Relaxed structures: Fm-3m CaO(100) on P4mm BaTiO3(110)

6 cells of CaO(100) on 3 of BaTiO3(110), with [011] along [1-11]; the film is strained by +2.2% and −3.3% in the plane and +0.4% along its normal. The learned potential PET-MAD placed the film on the substrate, for up to three pairs of terminations. DFT then relaxed up to 6 Å on each side of the interface, with the rest of the substrate held and the rest of the film rigid, and the same atoms of each slab alone.

The interface (21 Ba, 48 Ca, 111 O and 21 Ti atoms), relaxed in r2SCAN+rVV10:
201
Lattice="4.0379 5.6231 0 -8.0758 5.6231 0 0 0 51.2" pbc="T T F"
O -6.103 7.019 6.511
O -2.065 7.019 6.511
O 1.973 7.019 6.511
Ba -4.04 5.618 7.532
Ba -0.002 5.618 7.532
Ba -4.04 11.241 7.532
O -4.111 2.929 7.693
O -0.074 2.929 7.693
O -4.111 8.552 7.693
Ti -1.979 2.592 7.774
Ti -6.017 8.215 7.774
Ti -1.979 8.215 7.774
O -6.12 4.353 9.017
O -2.082 4.353 9.017
O 1.956 4.353 9.017
O -2.053 1.456 9.181
O -6.091 7.079 9.181
O -2.053 7.079 9.181
Ba 0.016 2.79 10.531
Ti -5.972 5.542 10.487
Ti -1.935 5.542 10.487
Ti 2.103 5.542 10.487
O -4.129 5.612 10.485
O -0.091 5.612 10.485
O 3.947 5.612 10.485
Ba -4.022 8.413 10.531
Ba 0.016 8.413 10.531
O -2.063 4.217 11.913
O 1.974 4.217 11.913
O -6.101 7.029 11.913
O -2.063 7.029 11.913
O 1.974 7.029 11.913
O -2.063 9.841 11.913
Ti -1.951 2.812 13.319
O -0.085 2.812 13.319
Ba -8.063 5.623 13.319
Ba -4.025 5.623 13.319
Ba 0.013 5.623 13.319
Ti -5.989 8.435 13.319
O -4.123 8.435 13.319
Ti -1.951 8.435 13.319
O -0.085 8.435 13.319
O -2.063 4.217 14.724
O 1.974 4.217 14.724
O -6.101 7.029 14.724
O -2.063 7.029 14.724
O 1.974 7.029 14.724
O -2.063 9.841 14.724
Ba -4.025 2.812 16.13
Ba 0.013 2.812 16.13
Ti -5.989 5.623 16.13
O -4.123 5.623 16.13
Ti -1.951 5.623 16.13
O -0.085 5.623 16.13
Ti 2.087 5.623 16.13
O 3.953 5.623 16.13
Ba -4.025 8.435 16.13
O -2.063 4.217 17.536
O 1.974 4.217 17.536
O -6.101 7.029 17.536
O -2.063 7.029 17.536
O 1.974 7.029 17.536
O -2.063 9.841 17.536
Ti -1.951 2.812 18.942
O -0.085 2.812 18.942
Ba -8.063 5.623 18.942
Ba -4.025 5.623 18.942
Ba 0.013 5.623 18.942
Ti -5.989 8.435 18.942
O -4.123 8.435 18.942
Ti -1.951 8.435 18.942
O -0.085 8.435 18.942
O -2.056 7.049 20.341
O -6.114 7.097 20.299
O 1.948 7.067 20.332
O -2.068 9.863 20.333
O -2.058 4.221 20.411
O 1.983 4.266 20.389
O -0.091 0.076 21.749
Ba 0.041 2.851 21.673
Ti -5.97 5.556 21.749
O -4.126 5.638 21.738
Ba -3.999 8.443 21.723
Ti -1.96 5.594 21.813
O -0.114 5.636 21.835
Ti 2.115 5.606 21.759
Ba -0.028 8.436 21.793
O -1.997 1.568 23.083
O -6.165 4.37 23.122
O -6.068 7.135 23.054
O -2.087 7.107 23.071
O -2.191 4.341 23.344
O 2.038 4.42 23.263
Ti -1.742 2.761 24.432
Ti -5.989 8.298 24.423
O 0.063 3.032 24.521
Ba 0.001 0.016 24.665
Ti -2.229 7.972 24.688
O -4.075 8.594 24.651
Ba -4.325 5.387 24.833
Ba 0.107 5.769 24.94
O -0.505 8.494 25.042
O -2.259 6.497 25.649
O -1.959 1.557 25.7
O -6.088 7.133 25.714
O 2.685 4.429 27.767
O -4.701 5.325 27.776
O -0.004 6.215 27.849
Ca -5.07 7.706 27.803
Ca -0.32 8.605 27.764
O -2.012 3.558 27.947
Ca -2.34 5.87 27.907
Ca 2.349 6.788 27.932
Ca 0.311 3.867 27.987
Ca -7.053 4.915 28.019
O -2.683 8.261 27.957
O 0.598 1.576 28.102
O -0.333 8.639 30.246
Ca 0.67 1.608 30.336
Ca -2.043 3.485 30.283
O 0.344 3.961 30.29
Ca 2.685 4.413 30.283
Ca -4.695 5.357 30.257
O -2.366 5.836 30.29
Ca -0.008 6.303 30.275
O 2.323 6.749 30.312
O -5.047 7.701 30.257
Ca -2.688 8.17 30.277
O -3.03 10.509 30.302
O 0.668 1.61 32.679
O -2.024 3.484 32.679
Ca 0.332 3.953 32.679
O 2.687 4.422 32.679
O -4.716 5.359 32.679
Ca -2.36 5.827 32.679
O -0.005 6.296 32.679
Ca 2.35 6.765 32.679
Ca -5.052 7.702 32.679
O -2.697 8.17 32.679
Ca -0.341 8.639 32.679
Ca -3.033 10.513 32.679
Ca 0.668 1.61 35.086
Ca -2.024 3.484 35.086
O 0.332 3.953 35.086
Ca 2.687 4.422 35.086
Ca -4.716 5.359 35.086
O -2.36 5.827 35.086
Ca -0.005 6.296 35.086
O 2.35 6.765 35.086
O -5.052 7.702 35.086
Ca -2.697 8.17 35.086
O -0.341 8.639 35.086
O -3.033 10.513 35.086
O 0.668 1.61 37.492
O -2.024 3.484 37.492
Ca 0.332 3.953 37.492
O 2.687 4.422 37.492
O -4.716 5.359 37.492
Ca -2.36 5.827 37.492
O -0.005 6.296 37.492
Ca 2.35 6.765 37.492
Ca -5.052 7.702 37.492
O -2.697 8.17 37.492
Ca -0.341 8.639 37.492
Ca -3.033 10.513 37.492
Ca 0.668 1.61 39.899
Ca -2.024 3.484 39.899
O 0.332 3.953 39.899
Ca 2.687 4.422 39.899
Ca -4.716 5.359 39.899
O -2.36 5.827 39.899
Ca -0.005 6.296 39.899
O 2.35 6.765 39.899
O -5.052 7.702 39.899
Ca -2.697 8.17 39.899
O -0.341 8.639 39.899
O -3.033 10.513 39.899
O 0.667 1.61 42.283
O -2.025 3.485 42.283
Ca 0.333 3.953 42.294
O 2.686 4.422 42.283
O -4.717 5.359 42.283
Ca -2.359 5.827 42.294
O -0.006 6.296 42.283
Ca 2.352 6.764 42.294
Ca -5.051 7.702 42.294
O -2.698 8.171 42.283
Ca -0.34 8.639 42.294
Ca -3.032 10.513 42.294
O 0.331 3.951 44.633
O -2.361 5.826 44.633
O 2.35 6.763 44.633
O -5.053 7.7 44.633
O -0.342 8.637 44.633
O -3.034 10.512 44.633
Ca 0.669 1.609 44.666
Ca -2.023 3.483 44.666
Ca 2.688 4.421 44.666
Ca -4.715 5.358 44.666
Ca -0.004 6.295 44.666
Ca -2.696 8.169 44.666

The strained slab of Fm-3m CaO(100) alone (48 Ca and 48 O atoms), relaxed in r2SCAN+rVV10:
96
Lattice="4.0379 5.6231 0 -8.0758 5.6231 0 0 0 30.24" pbc="T T F"
O 0.677 1.621 6.775
O -2.014 3.495 6.775
Ca 0.341 3.964 6.753
O 2.696 4.432 6.775
O -4.706 5.37 6.775
Ca -2.351 5.838 6.753
O 0.005 6.307 6.775
Ca 2.36 6.776 6.753
Ca -5.043 7.713 6.753
O -2.687 8.181 6.775
Ca -0.332 8.65 6.753
Ca -3.024 10.524 6.753
Ca 0.678 1.621 9.119
Ca -2.014 3.495 9.119
O 0.341 3.964 9.109
Ca 2.697 4.433 9.119
Ca -4.706 5.37 9.119
O -2.351 5.838 9.109
Ca 0.005 6.307 9.119
O 2.36 6.776 9.109
O -5.043 7.713 9.109
Ca -2.687 8.181 9.119
O -0.332 8.65 9.109
O -3.024 10.524 9.109
O 0.678 1.621 11.51
O -2.014 3.496 11.51
Ca 0.341 3.964 11.51
O 2.697 4.433 11.51
O -4.706 5.37 11.51
Ca -2.351 5.839 11.51
O 0.005 6.307 11.51
Ca 2.36 6.776 11.51
Ca -5.043 7.713 11.51
O -2.687 8.182 11.51
Ca -0.332 8.65 11.51
Ca -3.024 10.525 11.51
Ca 0.678 1.621 13.917
Ca -2.014 3.496 13.917
O 0.341 3.964 13.917
Ca 2.697 4.433 13.917
Ca -4.706 5.37 13.917
O -2.351 5.839 13.917
Ca 0.005 6.307 13.917
O 2.36 6.776 13.917
O -5.043 7.713 13.917
Ca -2.687 8.182 13.917
O -0.332 8.65 13.917
O -3.024 10.525 13.917
O 0.678 1.621 16.324
O -2.014 3.496 16.324
Ca 0.341 3.964 16.324
O 2.697 4.433 16.324
O -4.706 5.37 16.324
Ca -2.351 5.839 16.324
O 0.005 6.307 16.324
Ca 2.36 6.776 16.324
Ca -5.043 7.713 16.324
O -2.687 8.182 16.324
Ca -0.332 8.65 16.324
Ca -3.024 10.525 16.324
Ca 0.678 1.621 18.731
Ca -2.014 3.496 18.731
O 0.341 3.964 18.731
Ca 2.697 4.433 18.731
Ca -4.706 5.37 18.731
O -2.351 5.839 18.731
Ca 0.005 6.307 18.731
O 2.36 6.776 18.731
O -5.043 7.713 18.731
Ca -2.687 8.182 18.731
O -0.332 8.65 18.731
O -3.024 10.525 18.731
O 0.677 1.622 21.114
O -2.015 3.496 21.114
Ca 0.343 3.964 21.125
O 2.696 4.433 21.114
O -4.707 5.37 21.114
Ca -2.349 5.839 21.125
O 0.004 6.308 21.114
Ca 2.362 6.776 21.125
Ca -5.041 7.713 21.125
O -2.688 8.182 21.114
Ca -0.33 8.65 21.125
Ca -3.022 10.525 21.125
Ca 0.678 1.62 23.497
Ca -2.014 3.495 23.497
O 0.341 3.963 23.464
Ca 2.697 4.432 23.497
Ca -4.706 5.369 23.497
O -2.351 5.837 23.464
Ca 0.005 6.306 23.497
O 2.36 6.774 23.464
O -5.043 7.712 23.464
Ca -2.687 8.181 23.497
O -0.332 8.649 23.464
O -3.024 10.523 23.464
